Relaxed point defects in Y2SiSeO4 (Pbcm)

Each is one defect in a periodic cell, named by the atoms that it adds and removes. Nearby atoms may have rearranged, and its site needn't be the most stable one. Unless it was free, the lattice is the bulk crystal's, which may come from another functional.

O in place of one Si atom (O65Se16Si15Y32, charge -5, atomic moments summing to 0.8 μB), loosely relaxed in r2SCAN:
128
Lattice="0 6.9429 -10.7948 0 6.9429 10.7948 12.02 6.9429 0" pbc="T T T"
Y 0.694 7.286 -8.415
Y 5.186 10.6 -8.13
Se 9.449 12.969 -8.055
Se 2.523 9.565 -8.02
O 0.31 5.214 -6.673
O 5.698 8.762 -6.679
O 6.325 12.203 -6.7
O 11.703 15.658 -6.622
O 4.348 10.871 -5.742
O 7.689 14.327 -5.7
O 1.706 7.376 -5.618
O 10.351 10.855 -5.648
Y 8.355 12.097 -5.452
Y 2.343 5.168 -5.37
Si 0.705 8.62 -5.368
Y 3.664 8.625 -5.415
Si 6.699 8.673 -5.38
Si 5.32 12.133 -5.406
Si 11.352 12.119 -5.362
Y 9.686 15.583 -5.391
O 10.365 13.387 -5.064
O 4.398 6.462 -5.021
O 1.688 9.882 -5.019
O 7.684 9.92 -5.049
O 0.311 5.131 -4.06
O 5.684 8.622 -4.095
O 6.303 12.058 -4.107
O 11.736 15.521 -4.052
Se 3.593 4.362 -2.759
Se 8.526 7.805 -2.76
Y 5.299 6.74 -2.684
Y 0.859 10.172 -2.676
Y 6.789 10.217 -2.664
Se 3.516 11.245 -2.692
Se 9.18 11.697 -2.679
Y 11.293 13.684 -2.68
Se 8.617 14.841 -2.674
Se 2.606 7.801 -2.637
Y 5.219 13.667 -2.643
Y 0.668 3.022 -2.356
O 10.632 10.161 -1.968
O 11.885 8.134 -1.442
O 6.37 5.152 -1.275
O 5.759 8.61 -1.264
O 0.319 11.957 -1.307
O 6.328 12.049 -1.262
O 5.67 15.532 -1.304
O 11.73 15.545 -1.273
O 0.33 5.313 -1.246
O 1.793 3.175 -0.449
O 7.744 9.948 -0.365
O 10.324 6.358 -0.332
O 4.414 6.483 -0.331
Y 10.174 8.795 -0.316
O 1.697 9.912 -0.323
O 4.384 13.384 -0.328
O 10.332 13.456 -0.272
O 7.61 16.867 -0.295
Y 2.378 5.174 -0.078
Si 5.361 5.211 0.02
Y 8.378 5.232 -0.005
Si 0.705 8.677 0.029
Y 3.71 8.672 0.033
Si 6.812 8.68 0.016
Si 5.337 12.135 0.034
Y 3.303 15.626 -0.001
Si 6.609 15.611 0.024
Y 9.63 15.616 0.019
Si 11.334 19.023 -0.026
Y 8.365 12.113 0.122
Y 2.377 12.182 0.076
Si 11.359 12.225 0.051
O 10.336 17.779 0.342
O 4.408 3.955 0.369
O 1.69 7.438 0.386
O 7.703 7.389 0.379
O 4.386 10.867 0.379
O 7.617 14.362 0.356
O 10.352 11.021 0.483
O 1.84 14.171 0.544
O 0.341 5.334 1.344
O 6.355 5.283 1.324
O 5.764 8.763 1.299
O 0.282 12.13 1.296
O 6.345 12.201 1.331
O 5.659 15.678 1.349
O 11.717 15.697 1.318
O 11.439 8.734 1.495
Y 11.225 10.51 2.632
Se 3.492 6.052 2.692
Y 0.838 7.125 2.698
Y 6.833 7.151 2.682
Se 2.609 9.513 2.697
Y 5.285 10.589 2.748
Y 6.739 14.08 2.723
Se 8.552 16.48 2.73
Y 11.243 17.558 2.721
Se 8.425 9.642 2.824
Se 3.562 12.945 2.827
Se 9.441 13.052 2.759
O 0.345 5.245 4.099
O 5.685 8.682 4.138
O 6.357 12.206 4.135
O 11.73 15.695 4.066
O 1.673 7.397 5.018
O 4.415 10.846 5.089
O 10.37 10.839 5.078
O 7.646 14.348 5.051
Y 2.359 5.167 5.372
Si 6.698 8.63 5.426
Si 0.702 8.664 5.381
Y 3.667 8.662 5.44
Si 5.345 12.134 5.427
Y 8.372 12.083 5.371
Si 11.358 12.09 5.38
Y 9.694 15.547 5.391
O 4.332 6.434 5.706
O 1.7 9.901 5.678
O 10.363 13.334 5.7
O 7.639 9.899 5.805
O 11.697 15.452 6.617
O 0.35 5.054 6.668
O 5.701 8.535 6.72
O 6.381 12.082 6.699
Se 2.619 7.737 8.028
Y 6.742 10.209 8.124
Se 9.411 11.265 8.097
Y 11.27 13.605 8.08

Se in place of one Y atom (O64Se17Si16Y31, charge +1), loosely relaxed in r2SCAN:
128
Lattice="0 6.9429 -10.7948 0 6.9429 10.7948 12.02 6.9429 0" pbc="T T T"
Se 1.59 7.43 -8.098
Se 2.458 9.667 -8.098
Y 5.348 10.556 -8.099
Se 9.461 13.018 -8.101
O 5.661 8.724 -6.669
O 6.31 12.226 -6.719
O 0.367 5.087 -6.602
O 11.694 15.825 -6.609
O 4.352 10.872 -5.721
O 10.298 10.878 -5.667
O 7.693 14.346 -5.723
O 1.709 7.443 -5.476
Y 9.703 15.592 -5.454
Y 2.291 5.221 -5.374
Si 0.675 8.69 -5.358
Si 6.675 8.66 -5.38
Y 8.356 12.121 -5.448
Si 11.337 12.104 -5.369
Si 5.306 12.151 -5.425
Y 3.647 8.739 -5.179
O 10.392 13.397 -5.057
O 4.314 6.475 -5.049
O 7.631 9.931 -5.047
O 1.671 9.951 -4.998
O 5.698 8.571 -4.06
O 6.299 12.106 -4.118
O 0.289 5.099 -4.036
O 11.696 15.58 -4.046
Y 0.8 3.251 -2.723
Se 3.502 4.276 -2.711
Y 5.196 6.71 -2.681
Se 8.685 7.982 -2.702
Y 0.802 10.191 -2.683
Y 6.727 10.244 -2.692
Se 3.501 11.218 -2.691
Se 9.285 11.479 -2.697
Y 5.195 13.653 -2.723
Y 11.276 13.716 -2.7
Se 8.686 14.928 -2.702
Se 2.544 7.759 -2.597
O 11.694 8.642 -1.357
O 0.29 12.038 -1.369
O 0.281 5.118 -1.318
O 6.299 5.163 -1.285
O 5.692 8.572 -1.306
O 6.295 12.086 -1.277
O 5.698 15.513 -1.345
O 11.707 15.563 -1.273
O 1.671 3.01 -0.406
O 4.314 13.418 -0.351
O 10.345 13.416 -0.351
O 7.631 16.873 -0.355
O 4.32 6.465 -0.281
O 10.393 6.452 -0.35
O 1.683 9.923 -0.342
O 7.648 9.926 -0.347
Y 3.647 15.683 -0.228
Y 2.311 5.244 -0.079
Si 0.676 1.748 -0.049
Si 5.306 5.208 0.022
Y 8.356 5.175 0.046
Si 6.703 8.648 -0.018
Si 0.683 8.691 0.027
Y 3.659 8.697 -0.006
Y 8.332 12.121 0.045
Si 11.297 12.139 -0.02
Y 2.291 12.164 -0.03
Si 5.293 12.174 0.016
Si 6.675 15.602 -0.023
Si 11.338 19.045 -0.036
Y 9.704 8.644 0.052
O 1.709 14.385 0.067
Y 9.668 15.599 0.062
O 4.352 3.93 0.319
O 7.692 7.402 0.32
O 10.284 10.907 0.287
O 7.66 14.354 0.317
O 10.299 17.819 0.262
O 1.638 7.42 0.386
O 4.324 10.921 0.401
O 11.697 8.881 1.205
O 0.367 12.029 1.197
O 0.278 5.253 1.274
O 6.31 5.281 1.316
O 5.709 8.708 1.288
O 6.28 12.257 1.328
O 5.661 15.667 1.265
O 11.701 15.727 1.321
Se 3.254 5.68 2.697
Y 0.718 7.107 2.696
Y 6.874 7.127 2.696
Se 2.68 9.422 2.695
Se 8.51 9.603 2.696
Y 5.34 10.506 2.696
Y 11.256 10.566 2.695
Se 9.488 13.06 2.696
Se 3.546 13.174 2.701
Y 6.833 14.117 2.696
Se 8.498 16.547 2.696
Y 11.295 17.645 2.695
O 0.276 5.251 4.116
O 5.709 8.707 4.103
O 6.279 12.259 4.064
O 11.701 15.728 4.071
O 1.637 7.419 5.005
O 4.325 10.921 4.992
O 10.28 10.911 5.106
O 7.661 14.355 5.074
Y 9.668 15.603 5.332
Si 6.703 8.648 5.409
Si 0.682 8.692 5.364
Y 3.659 8.698 5.396
Y 8.332 12.125 5.351
Si 11.296 12.14 5.41
Si 5.293 12.174 5.376
Y 2.311 5.243 5.471
O 4.32 6.464 5.674
O 1.682 9.924 5.732
O 7.646 9.928 5.739
O 10.347 13.419 5.742
O 0.281 5.117 6.708
O 5.692 8.571 6.697
O 6.296 12.086 6.669
O 11.707 15.565 6.665
Se 2.544 7.759 7.985
Y 6.726 10.243 8.083
Se 9.286 11.476 8.09
Y 11.277 13.717 8.09

Se in place of one Y atom (O64Se17Si16Y31, charge +3), loosely relaxed in r2SCAN:
128
Lattice="0 6.9429 -10.7948 0 6.9429 10.7948 12.02 6.9429 0" pbc="T T T"
Y 0.478 7.082 -8.233
Se 2.904 8.733 -8.15
Y 5.307 10.546 -8.146
Se 9.538 13.063 -8.123
O 0.285 5.271 -6.725
O 5.737 8.742 -6.683
O 6.328 12.224 -6.696
O 11.692 15.673 -6.721
O 4.345 10.856 -5.78
O 10.35 10.89 -5.751
O 7.674 14.352 -5.741
Y 2.311 5.193 -5.554
O 1.653 7.361 -5.621
Si 0.679 8.632 -5.427
Si 6.734 8.671 -5.4
Si 5.322 12.105 -5.407
Y 8.357 12.122 -5.417
Si 11.306 12.165 -5.424
Y 9.662 15.613 -5.397
Y 3.7 8.678 -5.314
O 1.659 9.903 -5.167
O 4.363 6.491 -5.145
O 7.727 9.912 -5.051
O 10.318 13.409 -5.077
O 0.271 5.169 -4.122
O 5.752 8.614 -4.086
O 6.331 12.01 -4.107
O 11.707 15.535 -4.104
Y 0.531 3.377 -2.718
Se 3.083 5.213 -2.658
Y 5.554 6.817 -2.654
Se 2.765 7.695 -2.662
Se 8.519 7.758 -2.671
Y 0.603 10.235 -2.69
Y 6.883 10.193 -2.696
Se 3.393 10.964 -2.731
Se 9.543 11.232 -2.697
Y 5.351 13.621 -2.683
Y 11.143 13.677 -2.699
Se 8.511 14.688 -2.714
O 5.722 15.544 -1.367
O 6.305 5.118 -1.264
O 0.277 5.164 -1.265
O 5.742 8.658 -1.269
O 11.678 8.668 -1.31
O 6.398 11.983 -1.306
O 0.296 12.061 -1.337
O 11.716 15.502 -1.298
O 4.368 13.259 -0.564
O 1.707 2.996 -0.463
O 1.657 9.921 -0.364
O 7.655 16.86 -0.376
O 10.387 6.458 -0.337
O 7.731 9.927 -0.298
O 10.328 13.425 -0.324
O 4.406 6.565 -0.213
Y 2.367 12.24 -0.146
Si 0.712 1.734 -0.034
Y 8.377 5.184 0.025
Si 0.685 8.677 0.014
Y 3.693 8.729 0.039
Si 6.739 8.683 0.031
Y 9.689 8.7 0.015
Si 5.352 12.106 -0.033
Y 8.362 12.164 0.009
Si 11.306 12.176 0.03
Si 6.647 15.619 0.009
Y 9.634 15.613 0.015
Si 11.343 19.057 -0.014
Si 5.346 5.277 0.07
Y 2.347 5.245 0.157
O 1.386 14.216 0.287
O 7.657 14.361 0.302
O 10.335 17.816 0.299
O 1.685 7.444 0.393
O 7.707 7.418 0.356
O 4.377 10.885 0.428
O 10.316 10.932 0.376
O 4.334 4.081 0.476
O 0.295 5.273 1.328
O 6.391 5.305 1.338
O 5.738 8.733 1.33
O 11.762 8.921 1.283
O 0.311 12.09 1.287
O 6.328 12.252 1.29
O 11.702 15.693 1.31
O 5.821 15.725 1.379
Se 3.294 13.248 2.598
Y 0.706 7.137 2.734
Y 6.872 7.132 2.717
Se 8.512 9.586 2.733
Y 5.419 10.563 2.682
Y 11.12 10.662 2.723
Se 9.511 13.081 2.725
Y 6.855 14.133 2.678
Se 8.575 16.528 2.701
Y 11.213 17.532 2.691
Se 3.273 5.87 2.793
Se 2.659 9.659 2.757
O 0.302 5.283 4.118
O 5.702 8.727 4.108
O 6.313 12.207 4.097
O 11.753 15.705 4.129
O 10.359 10.891 5.062
O 7.699 14.346 5.066
O 1.688 7.428 5.165
O 4.328 10.902 5.154
Y 3.691 8.649 5.336
Y 2.334 5.155 5.426
Si 6.696 8.66 5.417
Y 8.363 12.131 5.365
Si 5.325 12.16 5.413
Si 11.33 12.151 5.418
Y 9.683 15.598 5.355
Si 0.705 8.693 5.452
O 4.337 6.403 5.797
O 7.672 9.919 5.758
O 1.669 9.956 5.826
O 10.351 13.399 5.772
O 0.319 5.139 6.713
O 5.681 8.599 6.702
O 6.328 12.066 6.715
O 11.691 15.54 6.723
Se 2.638 7.859 8.085
Y 6.907 10.184 8.1
Se 9.514 11.242 8.085
Y 11.157 13.68 8.121
Se 3.617 9.221 9.754

Se in place of one Y atom (O64Se17Si16Y31, charge -1), loosely relaxed in r2SCAN:
128
Lattice="0 6.9429 -10.7948 0 6.9429 10.7948 12.02 6.9429 0" pbc="T T T"
Se 1.616 7.313 -8.089
Se 2.476 9.546 -8.094
Y 5.308 10.552 -8.097
Se 9.43 12.966 -8.097
O 5.66 8.738 -6.672
O 6.318 12.207 -6.713
O 0.351 5.073 -6.611
O 11.693 15.796 -6.567
O 4.345 10.877 -5.715
O 10.289 10.886 -5.68
O 7.684 14.356 -5.74
Y 2.294 5.253 -5.43
Si 6.67 8.673 -5.387
Si 5.316 12.143 -5.419
Si 11.333 12.107 -5.373
Y 8.363 12.152 -5.394
Y 9.701 15.626 -5.397
O 1.712 7.436 -5.282
Si 0.672 8.667 -5.311
Y 3.627 8.737 -5.15
O 7.641 9.935 -5.052
O 10.385 13.4 -5.058
O 4.347 6.484 -5.027
O 1.646 9.958 -4.975
O 5.698 8.602 -4.063
O 6.314 12.086 -4.114
O 0.287 5.114 -4.046
O 11.665 15.582 -4.01
Y 0.771 3.272 -2.731
Se 3.474 4.332 -2.709
Y 5.242 6.731 -2.671
Se 8.541 7.823 -2.701
Y 0.77 10.216 -2.667
Y 6.806 10.217 -2.689
Se 3.474 11.274 -2.694
Se 9.433 11.315 -2.693
Y 5.244 13.673 -2.728
Y 11.213 13.694 -2.695
Se 8.54 14.764 -2.698
Se 2.598 7.821 -2.524
O 11.668 8.637 -1.387
O 0.288 12.058 -1.353
O 0.288 5.147 -1.306
O 6.314 5.143 -1.286
O 5.699 8.6 -1.287
O 6.324 12.071 -1.293
O 5.699 15.547 -1.336
O 11.697 15.557 -1.266
O 1.649 3.015 -0.422
O 4.351 13.425 -0.383
O 4.352 6.471 -0.275
O 10.385 6.457 -0.34
O 1.663 9.939 -0.323
O 7.666 9.935 -0.333
O 10.351 13.425 -0.336
O 7.643 16.878 -0.346
Y 3.629 15.677 -0.247
Si 0.675 1.724 -0.084
Y 2.323 5.252 -0.082
O 1.717 14.379 -0.104
Si 5.317 5.199 0.02
Y 8.364 5.209 -0.004
Si 0.675 8.696 0.033
Y 3.661 8.71 0.005
Si 6.708 8.667 0.001
Y 9.702 8.683 -0.002
Si 11.309 12.147 -0.003
Y 2.296 12.195 0.028
Si 5.311 12.168 -0.004
Y 8.352 12.157 -0.007
Si 6.671 15.617 -0.013
Y 9.655 15.627 0.02
Si 11.334 19.05 -0.025
O 4.345 3.933 0.315
O 7.685 7.413 0.342
O 10.293 10.921 0.303
O 7.652 14.366 0.333
O 10.29 17.829 0.282
O 1.631 7.428 0.404
O 4.342 10.914 0.367
O 11.693 8.856 1.169
O 0.353 12.015 1.212
O 0.294 5.246 1.286
O 6.318 5.263 1.313
O 5.714 8.729 1.304
O 6.308 12.239 1.305
O 5.661 15.682 1.272
O 11.686 15.724 1.322
Se 3.281 5.747 2.697
Y 0.724 7.107 2.698
Y 6.877 7.116 2.698
Se 2.659 9.464 2.698
Se 8.551 9.55 2.698
Y 5.325 10.535 2.698
Y 11.285 10.512 2.699
Se 9.483 13.01 2.697
Se 3.652 13.094 2.686
Y 6.831 14.103 2.697
Se 8.51 16.493 2.699
Y 11.259 17.629 2.697
O 0.294 5.247 4.11
O 5.714 8.729 4.091
O 6.31 12.239 4.089
O 11.685 15.724 4.075
O 1.632 7.429 4.992
O 4.341 10.916 5.024
O 10.294 10.92 5.092
O 7.651 14.365 5.063
Si 0.674 8.696 5.363
Y 3.661 8.712 5.391
Si 6.707 8.667 5.395
Si 11.309 12.148 5.399
Si 5.31 12.17 5.396
Y 8.351 12.156 5.402
Y 9.655 15.626 5.376
Y 2.323 5.253 5.478
O 4.351 6.472 5.67
O 1.662 9.939 5.72
O 7.665 9.935 5.73
O 10.35 13.425 5.731
O 0.288 5.149 6.702
O 5.698 8.601 6.682
O 6.32 12.075 6.687
O 11.697 15.556 6.663
Se 2.597 7.82 7.922
Y 6.807 10.218 8.084
Se 9.432 11.319 8.089
Y 11.214 13.694 8.091

Se in place of one Y atom (O64Se17Si16Y31, charge -3), loosely relaxed in r2SCAN:
128
Lattice="0 6.9429 -10.7948 0 6.9429 10.7948 12.02 6.9429 0" pbc="T T T"
Y 5.088 10.564 -8.177
Y 0.834 7.173 -8.149
Se 9.478 12.996 -8.086
Se 2.379 9.696 -7.993
O 0.319 5.326 -6.693
O 5.678 8.77 -6.668
O 6.328 12.245 -6.686
O 11.691 15.685 -6.665
O 7.696 14.375 -5.756
O 1.691 7.444 -5.726
O 4.357 10.92 -5.726
O 10.391 10.901 -5.719
Y 2.352 5.235 -5.409
Si 0.699 8.683 -5.392
Si 6.7 8.686 -5.397
Si 5.343 12.168 -5.378
Y 8.36 12.15 -5.414
Si 11.341 12.184 -5.399
Y 9.685 15.625 -5.403
Y 3.668 8.736 -5.29
O 10.338 13.418 -5.075
O 4.378 6.482 -5.049
O 1.663 9.928 -4.967
O 7.682 9.939 -5.046
O 0.306 5.197 -4.094
O 5.731 8.59 -4.08
O 6.367 12.1 -4.098
O 11.717 15.541 -4.09
Se 3.345 4.581 -2.666
Y 5.292 6.75 -2.677
Se 2.543 7.744 -2.695
Se 8.578 7.843 -2.694
Y 0.852 10.153 -2.665
Y 6.799 10.238 -2.691
Se 3.714 10.874 -2.669
Se 9.527 11.291 -2.685
Y 11.244 13.734 -2.686
Se 8.642 14.788 -2.708
Y 0.602 3.395 -2.589
Y 5.087 13.729 -2.6
O 5.874 15.484 -1.38
O 6.333 5.13 -1.281
O 0.297 5.287 -1.276
O 5.76 8.601 -1.297
O 11.714 8.552 -1.289
O 0.255 11.937 -1.274
O 6.425 12.047 -1.274
O 11.725 15.545 -1.263
O 4.392 13.315 -0.438
O 1.415 3.159 -0.345
O 10.374 6.425 -0.313
O 4.404 6.532 -0.326
O 1.686 9.932 -0.331
O 7.721 9.928 -0.317
O 10.327 13.44 -0.27
O 7.677 16.875 -0.29
Y 3.681 8.729 -0.09
Y 2.403 12.292 -0.063
Si 0.725 1.758 0.018
Y 8.364 5.183 0.026
Si 5.349 5.258 0.033
Si 0.715 8.675 0.032
Si 6.739 8.675 0.014
Y 9.718 8.666 0.02
Si 5.376 12.122 -0.013
Y 8.383 12.155 0.049
Si 11.35 12.212 0.039
Si 6.644 15.619 0.025
Y 9.646 15.62 0.048
Si 11.339 19.043 0.042
Y 2.393 5.107 0.137
O 7.716 7.416 0.337
O 10.401 10.922 0.343
O 4.364 4.056 0.435
O 1.695 7.424 0.372
O 4.416 10.872 0.401
O 1.547 14.321 0.389
O 7.675 14.37 0.372
O 10.331 17.812 0.392
O 0.315 5.341 1.346
O 6.373 5.325 1.316
O 5.733 8.744 1.302
O 11.683 8.769 1.307
O 0.322 12.17 1.329
O 6.356 12.228 1.31
O 11.729 15.7 1.326
O 5.806 15.742 1.399
Y 6.822 7.137 2.701
Y 0.812 7.171 2.733
Se 8.594 9.529 2.685
Se 2.566 9.562 2.681
Y 5.234 10.64 2.672
Y 11.303 10.606 2.699
Se 3.484 13.031 2.714
Se 9.466 12.989 2.736
Y 6.784 14.126 2.682
Y 11.26 17.556 2.731
Se 3.486 6.15 2.79
Se 8.631 16.463 2.762
O 0.325 5.32 4.14
O 5.728 8.773 4.08
O 6.333 12.216 4.115
O 11.705 15.682 4.126
O 10.337 10.894 5.028
O 1.679 7.471 5.105
O 4.349 10.895 5.09
O 7.674 14.369 5.068
Y 3.684 8.665 5.26
Si 0.694 8.729 5.427
Si 6.721 8.689 5.388
Si 11.318 12.13 5.406
Si 5.33 12.152 5.411
Y 8.353 12.153 5.406
Y 9.686 15.618 5.417
Y 2.349 5.206 5.451
O 1.629 10.024 5.639
O 7.705 9.943 5.713
O 4.349 6.466 5.802
O 10.368 13.403 5.767
O 0.238 4.993 6.712
O 5.743 8.603 6.674
O 6.324 12.056 6.713
O 11.727 15.577 6.728
Se 2.16 6.621 8.086
Se 3.037 8.891 8.121
Y 6.835 10.151 8.139
Se 9.431 11.304 8.107
Y 11.237 13.636 8.134

Se in place of one Y atom (O64Se17Si16Y31, charge -5), relaxed in r2SCAN:
128
Lattice="0 6.9429 -10.7948 0 6.9429 10.7948 12.02 6.9429 0" pbc="T T T"
Se 2.806 8.157 -10.112
Y 0.843 7.135 -8.247
Y 5.099 10.583 -8.199
Se 9.526 13.041 -8.107
Se 2.32 10.061 -7.712
O 0.351 5.283 -6.687
O 5.658 8.745 -6.704
O 6.358 12.226 -6.7
O 11.686 15.665 -6.672
O 1.695 7.428 -5.706
O 4.422 10.878 -5.7
O 10.37 10.902 -5.735
O 7.681 14.366 -5.739
Y 2.366 5.191 -5.364
Si 0.684 8.659 -5.391
Si 6.678 8.685 -5.429
Si 5.368 12.155 -5.391
Y 8.377 12.154 -5.423
Si 11.354 12.16 -5.417
Y 9.68 15.637 -5.412
Y 3.652 8.693 -5.335
O 7.664 9.941 -5.097
O 10.356 13.407 -5.087
O 4.38 6.453 -5.014
O 1.625 9.901 -4.9
O 0.315 5.157 -4.107
O 5.708 8.606 -4.109
O 6.38 12.106 -4.1
O 11.684 15.517 -4.1
Se 8.561 7.83 -2.757
Se 3.446 4.332 -2.684
Y 5.242 6.727 -2.685
Se 2.604 7.811 -2.701
Y 0.817 10.212 -2.676
Y 6.849 10.202 -2.726
Se 3.514 11.247 -2.738
Se 9.511 11.294 -2.726
Y 11.213 13.725 -2.72
Se 8.598 14.774 -2.727
Y 0.698 3.308 -2.624
Y 5.153 13.727 -2.621
O 0.299 5.374 -1.352
O 0.276 11.957 -1.37
O 5.816 15.523 -1.387
O 6.355 5.131 -1.294
O 5.751 8.637 -1.311
O 11.62 8.644 -1.349
O 6.468 11.949 -1.313
O 11.722 15.549 -1.302
O 1.198 3.275 -0.452
O 4.531 13.264 -0.497
O 10.238 6.418 -0.441
O 4.43 6.524 -0.376
O 1.719 9.907 -0.382
O 7.761 9.904 -0.323
O 10.33 13.461 -0.298
O 7.685 16.868 -0.341
Y 2.411 12.502 -0.228
Si 0.741 1.699 -0.035
Y 2.39 5.078 0.03
Y 8.433 5.172 0.005
Si 5.375 5.259 0.021
Si 0.727 8.681 -0.016
Y 3.675 8.699 -0.015
Si 6.749 8.671 -0.009
Y 9.744 8.662 0.003
Si 5.427 12.03 -0.045
Y 8.412 12.166 0.013
Si 11.37 12.222 -0.021
Si 6.646 15.62 -0.006
Y 9.68 15.699 -0.021
O 0.513 13.822 0.143
Si 11.493 19.283 0.054
O 1.7 7.42 0.34
O 7.706 7.404 0.319
O 10.384 10.962 0.302
O 7.669 14.365 0.319
O 10.423 17.936 0.347
O 4.376 4.071 0.433
O 4.429 10.825 0.364
O 6.395 5.314 1.307
O 0.321 5.358 1.298
O 5.753 8.736 1.293
O 11.714 8.86 1.307
O 6.388 12.174 1.286
O 11.737 15.69 1.28
O 0.433 11.946 1.392
O 5.848 15.757 1.39
Se 3.575 6.215 2.707
Y 6.821 7.132 2.682
Y 0.837 7.18 2.681
Se 2.593 9.547 2.715
Se 8.591 9.528 2.706
Y 5.25 10.605 2.693
Y 11.309 10.62 2.668
Se 9.441 12.985 2.72
Y 6.786 14.103 2.65
Se 8.632 16.467 2.699
Y 11.27 17.553 2.658
Se 3.533 12.934 2.844
O 0.276 5.364 4.08
O 5.708 8.738 4.087
O 6.346 12.196 4.119
O 11.718 15.699 4.083
O 1.65 7.42 4.989
O 10.376 10.901 5.05
O 7.654 14.372 5.025
O 4.386 10.843 5.127
Y 2.36 5.131 5.304
Y 3.648 8.622 5.36
Si 0.687 8.672 5.396
Si 6.689 8.67 5.397
Si 5.336 12.129 5.41
Y 8.359 12.152 5.405
Si 11.332 12.175 5.389
Y 9.677 15.616 5.36
O 4.366 6.45 5.73
O 1.674 9.921 5.718
O 7.661 9.931 5.723
O 10.338 13.413 5.735
O 0.32 5.132 6.664
O 5.682 8.591 6.681
O 6.346 12.073 6.706
O 11.665 15.562 6.655
Se 2.371 7.68 8.022
Y 6.789 10.189 8.129
Se 9.452 11.27 8.054
Y 11.297 13.686 8.138

Se in place of one Y atom (O64Se17Si16Y31, charge +2, atomic moments summing to 0.7 μB), loosely relaxed in r2SCAN:
128
Lattice="0 6.9429 -10.7948 0 6.9429 10.7948 12.02 6.9429 0" pbc="T T T"
Y 0.48 7.069 -8.202
Se 2.92 8.705 -8.128
Y 5.301 10.543 -8.146
Se 9.54 13.06 -8.113
O 0.302 5.26 -6.704
O 5.729 8.734 -6.667
O 6.333 12.226 -6.709
O 11.696 15.7 -6.724
O 4.35 10.868 -5.773
O 10.358 10.888 -5.73
O 7.678 14.357 -5.734
O 1.634 7.378 -5.645
Y 2.317 5.226 -5.436
Si 0.679 8.659 -5.428
Si 6.72 8.665 -5.38
Si 5.324 12.128 -5.419
Y 8.361 12.134 -5.402
Si 11.321 12.159 -5.407
Y 9.664 15.63 -5.38
Y 3.678 8.701 -5.252
O 1.668 9.928 -5.165
O 4.343 6.481 -5.072
O 10.347 13.416 -5.068
O 7.704 9.917 -5.031
O 0.298 5.162 -4.108
O 5.732 8.596 -4.068
O 6.332 12.039 -4.118
O 11.703 15.576 -4.113
Y 0.595 3.35 -2.724
Se 3.282 4.588 -2.664
Y 5.326 6.771 -2.662
Se 2.59 7.774 -2.657
Se 8.54 7.785 -2.673
Y 0.748 10.211 -2.696
Y 6.86 10.192 -2.695
Se 3.444 11.219 -2.744
Se 9.538 11.254 -2.699
Y 5.319 13.612 -2.68
Y 11.224 13.712 -2.698
Se 8.536 14.715 -2.712
O 0.306 5.14 -1.276
O 6.302 5.138 -1.277
O 5.721 8.633 -1.287
O 11.689 8.666 -1.302
O 6.391 12.002 -1.302
O 0.304 12.05 -1.331
O 5.708 15.53 -1.349
O 11.715 15.553 -1.29
O 4.378 13.298 -0.497
O 1.734 2.952 -0.398
O 7.646 16.871 -0.376
O 4.382 6.54 -0.273
O 10.397 6.46 -0.334
O 7.703 9.93 -0.318
O 1.674 9.954 -0.343
O 10.36 13.433 -0.343
Y 2.376 12.251 -0.129
Si 0.694 1.719 -0.006
Y 8.371 5.207 -0.013
Y 2.36 5.278 0.022
Si 0.692 8.707 0.015
Y 3.676 8.737 -0.011
Si 6.722 8.674 0.012
Y 9.679 8.71 -0.007
Si 5.356 12.119 -0.019
Y 8.367 12.179 -0.01
Si 11.32 12.169 0.013
Si 6.652 15.621 0.009
Y 9.644 15.632 -0.009
Si 11.346 19.051 -0.013
Si 5.341 5.266 0.056
O 7.71 7.426 0.346
O 1.372 14.204 0.324
O 7.671 14.369 0.299
O 10.318 17.825 0.296
O 1.67 7.455 0.394
O 4.381 10.887 0.412
O 10.316 10.935 0.354
O 4.342 4.062 0.465
O 0.306 5.267 1.306
O 6.381 5.321 1.325
O 5.727 8.721 1.315
O 11.738 8.911 1.299
O 0.304 12.082 1.299
O 6.338 12.251 1.296
O 11.705 15.717 1.309
O 5.823 15.72 1.379
Se 3.3 13.237 2.643
Se 3.245 5.797 2.745
Y 0.716 7.127 2.698
Y 6.876 7.136 2.709
Se 2.672 9.596 2.73
Se 8.511 9.588 2.72
Y 5.406 10.563 2.684
Y 11.117 10.67 2.716
Se 9.512 13.081 2.71
Y 6.865 14.137 2.684
Se 8.575 16.531 2.713
Y 11.216 17.527 2.704
O 0.297 5.289 4.114
O 5.706 8.726 4.103
O 6.316 12.248 4.091
O 11.744 15.68 4.122
O 4.339 10.92 5.054
O 10.349 10.901 5.061
O 7.705 14.356 5.08
O 1.705 7.423 5.168
Y 3.689 8.686 5.339
Y 2.341 5.183 5.412
Si 0.703 8.678 5.434
Si 6.693 8.661 5.417
Y 8.357 12.15 5.393
Si 5.322 12.17 5.398
Si 11.332 12.151 5.419
Y 9.68 15.606 5.388
O 4.348 6.445 5.736
O 1.661 9.946 5.779
O 7.662 9.927 5.753
O 10.354 13.402 5.772
O 0.322 5.135 6.71
O 5.674 8.608 6.7
O 6.315 12.075 6.704
O 11.709 15.528 6.722
Se 2.6 7.831 8.13
Y 6.856 10.204 8.1
Se 9.484 11.255 8.08
Y 11.16 13.663 8.124
Se 3.586 9.126 9.851
